Relaxed structures from a DFT study of gaseous VCl3(OEt); name: trichloro(ethoxo)vanadium

They can include metastable forms and fragments. An ion may have rearranged or come apart. Learned potentials proposed many of the starting structures.

The neutral form of VCl3(OEt) (2 C, 3 Cl, 5 H, 1 O and 1 V atoms, doublet), relaxed in ωB97X-D3(BJ):
12
pbc="F F F"
V -0.473 1.676 1.179
Cl -2.366 0.94 1.891
Cl -0.567 3.763 0.727
Cl 0.964 1.27 2.729
C 0.522 -1.219 -1.514
C 0.101 -0.789 -0.126
O -0.048 0.64 -0.101
H 0.634 -2.306 -1.539
H 1.476 -0.764 -1.786
H -0.23 -0.93 -2.252
H 0.847 -1.057 0.628
H -0.86 -1.224 0.163

The cation of VCl3(OEt) (2 C, 3 Cl, 5 H, 1 O and 1 V atoms, charge +1, singlet), relaxed in ωB97X-D3(BJ):
12
pbc="F F F"
V 0.132 1.577 1.263
Cl 1.825 2.758 1.127
Cl -0.385 1.286 3.245
Cl -1.434 2.47 0.25
C -0.534 -1.024 -1.327
C 0.49 -1.095 -0.223
O 0.43 0.139 0.575
H -0.468 -1.951 -1.902
H -0.334 -0.19 -2.002
H -1.546 -0.943 -0.927
H 1.52 -1.135 -0.579
H 0.305 -1.892 0.499

The anion of VCl3(OEt) (2 C, 3 Cl, 5 H, 1 O and 1 V atoms, charge -1, triplet), relaxed in ωB97X-D3(BJ):
12
pbc="F F F"
V -0.279 1.778 0.453
Cl 0.493 1.156 2.498
Cl -1.813 3.427 0.703
Cl 1.475 2.496 -0.79
C 0.732 -1.259 -0.62
C -0.675 -1.017 -0.088
O -1.084 0.319 -0.243
H 0.995 -2.32 -0.542
H 1.462 -0.679 -0.05
H 0.8 -0.952 -1.666
H -0.718 -1.298 0.973
H -1.39 -1.653 -0.628

The neutral form of VCl2(OEt) (2 C, 2 Cl, 5 H, 1 O and 1 V atoms, triplet), relaxed in ωB97X-D3(BJ):
11
pbc="F F F"
V 0.943 -1.874 0.61
Cl 2.892 -0.983 1.029
Cl 0.692 -4.023 0.93
C -0.137 1.51 -0.307
C -1.031 0.287 -0.36
O -0.324 -0.869 0.056
H 0.728 1.383 -0.962
H -0.694 2.393 -0.631
H 0.223 1.679 0.71
H -1.394 0.101 -1.375
H -1.897 0.396 0.299

The cation of VCl2(OEt) (2 C, 2 Cl, 5 H, 1 O and 1 V atoms, charge +1, doublet), relaxed in ωB97X-D3(BJ):
11
pbc="F F F"
V 0.447 -2.162 0.408
Cl 2.285 -1.879 1.341
Cl -0.909 -3.516 1.217
C 0.155 1.526 -0.007
C -0.636 0.481 -0.753
O -0.178 -0.857 -0.358
H 1.219 1.456 -0.236
H -0.199 2.509 -0.326
H 0.002 1.444 1.071
H -0.484 0.509 -1.833
H -1.702 0.49 -0.525

The anion of VCl2(OEt) (2 C, 2 Cl, 5 H, 1 O and 1 V atoms, charge -1, quartet), relaxed in ωB97X-D3(BJ):
11
pbc="F F F"
V 1.001 -1.896 0.31
Cl 3.107 -0.935 0.578
Cl 0.284 -3.454 1.886
C -0.128 1.436 -0.332
C -0.998 0.182 -0.343
O -0.266 -0.954 -0.678
H 0.317 1.592 -1.32
H -0.715 2.324 -0.065
H 0.69 1.322 0.385
H -1.819 0.318 -1.067
H -1.473 0.065 0.647
